Relaxed surfaces of WNiPt (P21/m)

Miller indices refer to the conventional cell with roughly a = 4.7 Å, b = 4.4 Å, c = 4.6 Å, beta = 120.4°. A slab's termination, or an adsorbate's site, needn't be the most stable one. Unless it was free, the lattice is the bulk crystal's, which may come from another functional.

A (010) slab (8 Ni, 8 Pt and 8 W atoms), relaxed in r2SCAN:
24
Lattice="4.6201 0 0 2.2716 4.0666 0 0 0 30.1073" pbc="T T F"
Pt 4.249 3.29 7.326
W 4.289 0.604 7.473
Ni 1.911 1.991 7.46
W 2.701 3.279 9.531
Pt 2.717 0.655 9.568
Ni 5.044 1.961 9.571
W 4.254 0.722 11.771
Ni 1.896 2.044 11.755
Pt 4.237 3.332 11.756
Pt 2.678 0.698 13.951
Ni 5.025 2.002 13.965
W 2.667 3.31 13.957
Ni 1.867 2.064 16.142
W 4.225 0.756 16.151
Pt 4.213 3.368 16.156
W 2.638 3.345 18.336
Pt 2.655 0.734 18.351
Ni 4.996 2.022 18.353
Ni 1.848 2.105 20.536
Pt 4.175 3.412 20.539
W 4.191 0.787 20.577
Ni 4.981 2.076 22.647
W 2.603 3.462 22.634
Pt 2.643 0.776 22.782

A (001) slab (8 Ni, 8 Pt and 8 W atoms), relaxed in r2SCAN:
24
Lattice="4.3907 0 0 0 4.696 0 0 0 29.4278" pbc="T T F"
Pt 3.293 0.708 7.417
Ni 1.098 3.849 7.47
W 1.098 1.436 8.71
W 3.293 3.157 8.677
Ni 3.293 0.776 10.094
Pt 1.098 3.907 10.074
Ni 1.098 1.477 11.352
Pt 3.293 3.034 11.378
W 3.293 0.767 12.674
W 1.098 3.78 12.755
Pt 1.098 1.508 14.046
Ni 3.293 3.083 14.053
Pt 3.293 0.653 15.382
Ni 1.098 3.774 15.375
W 3.293 3.077 16.673
W 1.098 1.394 16.754
Ni 3.293 0.684 18.076
Pt 1.098 3.823 18.05
Ni 1.098 1.385 19.334
Pt 3.293 2.95 19.354
W 3.293 0.725 20.718
W 1.098 3.7 20.751
Pt 1.098 1.453 22.011
Ni 3.293 3.008 21.958

A (20-1) slab (10 Ni, 10 Pt and 10 W atoms), relaxed in r2SCAN:
30
Lattice="4.3907 0 0 0 8.0021 0 0 0 24.9768" pbc="T T F"
Pt 3.293 5.287 7.463
Ni 3.293 2.632 7.574
W 3.293 0.053 7.658
Ni 1.098 1.426 8.12
W 1.098 3.965 8.105
Pt 1.098 6.777 8.093
Pt 3.293 1.358 9.789
W 3.293 4.07 9.804
Ni 3.293 6.701 9.804
Ni 1.098 5.394 10.437
W 1.098 7.997 10.435
Pt 1.098 2.736 10.573
Pt 3.293 5.385 12.067
W 3.293 0.078 12.157
Ni 3.293 2.714 12.16
Ni 1.098 1.397 12.817
W 1.098 4.033 12.82
Pt 1.098 6.728 12.909
Pt 3.293 1.375 14.404
W 3.293 4.116 14.542
Ni 3.293 6.718 14.54
W 1.098 0.04 15.173
Pt 1.098 2.753 15.188
Ni 1.098 5.412 15.173
W 3.293 0.146 16.872
Ni 3.293 2.685 16.857
Pt 3.293 5.336 16.884
W 1.098 4.058 17.319
Ni 1.098 1.479 17.403
Pt 1.098 6.826 17.514

A (101) slab (10 Ni, 10 Pt and 10 W atoms), relaxed in r2SCAN:
30
Lattice="4.3907 0 0 0 8.0685 0 0 0 24.9581" pbc="T T F"
Pt 3.293 1.968 7.475
W 3.293 4.686 7.547
Ni 3.293 7.408 7.596
Pt 1.098 6.025 8.095
Ni 1.098 0.554 8.221
W 1.098 3.199 8.294
W 3.293 0.618 9.684
Ni 3.293 3.349 9.795
Pt 3.293 5.957 9.789
Pt 1.098 1.946 10.536
Ni 1.098 4.567 10.513
W 1.098 7.274 10.585
W 3.293 4.617 12.037
Pt 3.293 1.871 12.13
Ni 3.293 7.32 12.082
Pt 1.098 5.934 12.828
Ni 1.098 0.486 12.876
W 1.098 3.189 12.921
W 3.293 0.532 14.373
Ni 3.293 3.239 14.445
Pt 3.293 5.86 14.422
Pt 1.098 1.849 15.169
Ni 1.098 4.457 15.163
W 1.098 7.187 15.274
W 3.293 4.606 16.664
Ni 3.293 7.252 16.737
Pt 3.293 1.781 16.864
Ni 1.098 0.397 17.362
W 1.098 3.12 17.411
Pt 1.098 5.838 17.483
